Relaxed crystal structures

Pd4Au3Pb (I4/mmm), relaxed in r2SCAN:
{"group": "I4/mmm", "cell": {"a": 4.268, "c": 14.844}, "sites": [["Pd", "8g", 0, 0.5, 0.1263], ["Au", "2a", 0, 0, 0], ["Au", "4e", 0, 0, 0.2484], ["Pb", "2b", 0, 0, 0.5]]}

CaPdPb (P-62m), relaxed in r2SCAN:
{"group": "P-62m", "cell": {"a": 7.925, "c": 3.842}, "sites": [["Ca", "3f", 0.3977, 0, 0], ["Pd", "1a", 0, 0, 0], ["Pd", "2d", "1/3", "2/3", 0.5], ["Pb", "3g", 0.7283, 0, 0.5]]}

Ce2Pd2Pb (P4/mbm), relaxed in r2SCAN:
{"group": "P4/mbm", "cell": {"a": 7.956, "c": 3.85}, "sites": [["Ce", "4g", 0.1788, 0.6788, 0], ["Pd", "4h", 0.3759, 0.8759, 0.5], ["Pb", "2b", 0, 0, 0.5]]}
